Relaxed point defects in Li5Ti7O16 (Pnnm)

Each is one defect in a periodic cell, named by the atoms that it adds and removes. Nearby atoms may have rearranged, and its site needn't be the most stable one. Unless it was free, the lattice is the bulk crystal's, which may come from another functional.

One O vacancy (Li20O63Ti28, net moment 0.8 μB), relaxed in r2SCAN:
111
Lattice="0 8.3358 -5.9344 0 -16.6715 0 -11.7844 -8.3358 11.8687" pbc="T T T"
Ti -1.408 -2.033 -4.477
Ti -1.443 6.252 -4.48
O -1.498 -4.067 -4.298
O -1.474 4.247 -4.253
O -0.147 -10.506 -2.975
Li -1.496 -7.341 -2.977
Ti -0.036 -4.213 -3.028
O -2.805 -2.205 -2.968
O -0.153 -2.162 -2.969
Li -1.485 0.991 -2.956
O -2.803 6.125 -2.966
Ti -0.027 -12.542 -2.906
O -1.483 -4.09 -1.68
O -1.503 -12.411 -1.632
Ti -1.391 -10.394 -1.453
O -4.288 4.005 -1.549
O -1.587 -8.487 -1.38
Ti -1.421 -2.1 -1.449
O -1.538 -0.166 -1.362
O -4.445 -8.222 -1.312
O -4.404 0.095 -1.312
Li -2.209 -13.068 0.004
Li -4.467 -11.461 -0.002
O -0.186 -10.437 0.004
O -2.794 -10.343 0.001
Ti -2.876 -8.317 -0.016
Li -0.02 -8.329 -0.007
O -3.109 -6.379 -0.002
O -5.762 -6.288 0.001
Li -1.52 -5.186 -0.006
Li -4.397 -3.174 0
O -0.2 -2.164 0.002
O -2.785 -2.009 0.001
Ti -5.89 -0.003 0.003
Ti -2.827 0.051 -0.011
O -3.08 1.939 0
O -5.739 2.019 0.001
O -4.444 -8.223 1.311
O -4.404 0.097 1.315
O -1.543 -16.841 1.365
O -1.59 -8.48 1.374
Ti -4.49 -14.595 1.536
O -4.285 -12.666 1.545
Ti -7.295 -10.405 1.514
Ti -4.468 -6.228 1.513
Ti -7.298 -2.13 1.499
O -7.452 -12.334 1.579
O -4.336 -4.31 1.599
O -7.488 -4.011 1.615
Ti -8.751 -12.428 2.914
Li -7.309 0.976 2.928
Li -4.394 -17.68 2.968
O -5.706 -14.601 2.963
O -3.115 -14.496 2.975
Li -5.919 -12.517 2.959
Ti -3.064 -12.447 2.967
O -8.705 -10.495 2.965
O -6.086 -10.384 2.964
Li -4.394 -9.342 2.965
Li -7.312 -7.354 3.01
O -5.704 -6.268 2.974
O -3.11 -6.163 2.961
O -8.879 -6.14 3.028
Li -5.919 -4.185 2.98
Ti -8.764 -4.091 3.047
Ti -3.059 -4.121 2.959
O -8.701 -2.156 2.972
O -6.083 -2.053 2.97
Ti -10.084 -14.667 4.235
O -4.341 -12.64 4.333
O -7.489 -12.342 4.325
Ti -4.469 -14.552 4.425
Ti -7.296 -10.434 4.429
Ti -4.489 -6.251 4.405
O -7.455 -3.994 4.365
Ti -7.289 -2.058 4.413
O -7.414 -16.741 4.627
O -7.367 -8.447 4.631
O -10.211 -8.197 4.566
O -10.288 0.157 4.576
O -6.055 -18.661 5.935
O -8.718 -18.627 5.937
Ti -8.962 -16.751 5.945
Ti -5.921 -16.628 5.938
O -9.122 -14.65 5.925
Li -7.41 -13.461 5.937
Li -10.283 -11.532 5.938
O -6.039 -10.383 5.935
O -8.696 -10.305 5.942
O -11.679 -6.264 5.939
Li -7.383 -5.169 5.94
Li -10.31 -3.186 5.932
Li -11.75 -0.232 5.935
Ti -8.948 -8.392 5.966
O -9.003 -6.346 5.96
O -7.416 -16.738 7.245
O -7.365 -8.452 7.245
O -10.296 -16.511 7.29
O -10.231 -8.177 7.313
Ti -10.426 -6.241 7.276
Ti -10.11 -14.65 7.618
O -10.313 -12.684 7.57
O -10.31 -4.289 7.594
O -11.635 -14.535 8.849
Li -10.331 -17.665 8.911
Li -10.333 -9.324 8.891
O -8.878 -6.153 8.85
O -11.59 -6.218 8.953
O -10.314 -21.031 10.236
O -10.324 -12.621 10.199
Ti -10.363 -14.627 10.42
